Relaxed crystal structures

Ti3Te2 (I4/mmm), relaxed in r2SCAN+rVV10:
{"group": "I4/mmm", "cell": {"a": 3.524, "c": 17.754}, "sites": [["Ti", "2a", 0, 0, 0], ["Ti", "4e", 0, 0, 0.4141], ["Te", "4e", 0, 0, 0.1597]]}

Na2Ti3Te2 (I4/mmm), relaxed in r2SCAN+rVV10:
{"group": "I4/mmm", "cell": {"a": 3.564, "c": 26.057}, "sites": [["Ti", "2a", 0, 0, 0], ["Ti", "4e", 0, 0, 0.4424], ["Te", "4e", 0, 0, 0.1089], ["Na", "4e", 0, 0, 0.3072]]}

K2Ti3Sb2Te2 (P-3m1), relaxed in r2SCAN+rVV10:
{"group": "P-3m1", "cell": {"a": 4.096, "c": 18.331}, "sites": [["Ti", "1a", 0, 0, 0], ["Ti", "2c", 0, 0, 0.1669], ["Sb", "2d", "1/3", "2/3", 0.082], ["Te", "2d", "2/3", "1/3", 0.252], ["K", "2d", "1/3", "2/3", 0.3844]]}

K3Ti8Sb6Te4 (R-3m), relaxed in r2SCAN+rVV10:
{"group": "R-3m", "cell": {"a": 4.069, "c": 116.452}, "sites": [["K", "3a", 0, 0, 0], ["K", "6c", 0, 0, 0.1486], ["Te", "6c", 0, 0, 0.6881], ["Te", "6c", 0, 0, 0.7942], ["Ti", "6c", 0, 0, 0.3681], ["Ti", "6c", 0, 0, 0.3945], ["Ti", "6c", 0, 0, 0.4211], ["Ti", "6c", 0, 0, 0.4474], ["Sb", "6c", 0, 0, 0.0483], ["Sb", "6c", 0, 0, 0.7411], ["Sb", "6c", 0, 0, 0.1006]]}

Ti2SiTe2 (R-3m), relaxed in r2SCAN+rVV10:
{"group": "R-3m", "cell": {"a": 3.682, "c": 28.656}, "sites": [["Si", "3a", 0, 0, 0], ["Ti", "6c", 0, 0, 0.3833], ["Te", "6c", 0, 0, 0.2225]]}

K4Ti9Sb6Te6 (Pm), relaxed in r2SCAN+rVV10:
{"group": "Pm", "cell": {"a": 6.982, "b": 4.049, "c": 47.951, "beta": 91.5}, "sites": [["Ti", "1a", 0, 0, 0], ["Ti", "1b", 0.5968, 0.5, 0.0031], ["Sb", "1a", 0.7296, 0, 0.0419], ["Sb", "1b", 0.219, 0.5, 0.027], ["Sb", "1a", 0.3799, 0, 0.9738], ["Sb", "1b", 0.8764, 0.5, 0.9642], ["Ti", "1a", 0.1139, 0, 0.0624], ["Ti", "1b", 0.4976, 0.5, 0.0667], ["Ti", "1a", 1.0766, 0, 0.9353], ["Ti", "1b", 0.5021, 0.5, 0.9363], ["Te", "1a", 0.3892, 0, 0.1045], ["Te", "1a", 0.6972, 0, 0.9062], ["Te", "1b", 0.1954, 0.5, 0.8994], ["K", "1a", 0.8407, 0, 0.1386], ["K", "1b", 0.318, 0.5, 0.1575], ["K", "1a", 0.3642, 0, 0.8496], ["K", "1b", 0.8356, 0.5, 0.8519], ["Te", "1a", 0.1948, 0, 0.2066], ["Te", "1b", 0.7102, 0.5, 0.196], ["Te", "1a", 1.0056, 0, 0.8001], ["Te", "1b", 0.5044, 0.5, 0.7966], ["Ti", "1a", 0.5804, 0, 0.2326], ["Ti", "1b", 1.0028, 0.5, 0.2355], ["Ti", "1a", 0.6821, 0, 0.7653], ["Ti", "1b", 0.1489, 0.5, 0.7656], ["Sb", "1a", 0.8769, 0, 0.2716], ["Sb", "1b", 0.3851, 0.5, 0.2628], ["Sb", "1a", 0.3239, 0, 0.7339], ["Sb", "1b", 0.8256, 0.5, 0.7309], ["Ti", "1a", 0.5168, 0, 0.299], ["Ti", "1b", 1.0901, 0.5, 0.2998], ["Ti", "1a", 0.6393, 0, 0.7003], ["Ti", "1b", 0.1654, 0.5, 0.7004], ["Sb", "1a", 0.2241, 0, 0.3356], ["Sb", "1b", 0.7268, 0.5, 0.3278], ["Sb", "1a", 0.9786, 0, 0.6698], ["Sb", "1b", 0.4819, 0.5, 0.6668], ["Ti", "1a", 0.5991, 0, 0.3643], ["Ti", "1b", 1.0313, 0.5, 0.3653], ["Ti", "1a", 0.6535, 0, 0.6349], ["Ti", "1b", 0.1264, 0.5, 0.6357], ["Te", "1a", 0.9085, 0, 0.4011], ["Te", "1b", 0.4055, 0.5, 0.3943], ["Te", "1a", 0.2976, 0, 0.6038], ["Te", "1b", 0.8037, 0.5, 0.6009], ["K", "1a", 0.2702, 0, 0.4476], ["K", "1b", 0.7351, 0.5, 0.4511], ["K", "1a", 0.9538, 0, 0.548], ["K", "1b", 0.453, 0.5, 0.5523], ["Te", "1a", 0.582, 0, 0.5014]]}

K4Ti9Sb6Te6 (R-3m), relaxed in r2SCAN+rVV10:
{"group": "R-3m", "cell": {"a": 4.085, "c": 140.075}, "sites": [["Ti", "3a", 0, 0, 0], ["Ti", "6c", 0, 0, 0.0219], ["Ti", "6c", 0, 0, 0.0437], ["Ti", "6c", 0, 0, 0.4349], ["Ti", "6c", 0, 0, 0.4563], ["Sb", "6c", 0, 0, 0.3442], ["Sb", "6c", 0, 0, 0.6992], ["Sb", "6c", 0, 0, 0.7789], ["Te", "6c", 0, 0, 0.3882], ["Te", "6c", 0, 0, 0.0903], ["Te", "6c", 0, 0, 0.1342], ["K", "6c", 0, 0, 0.7392], ["K", "6c", 0, 0, 0.8184]]}
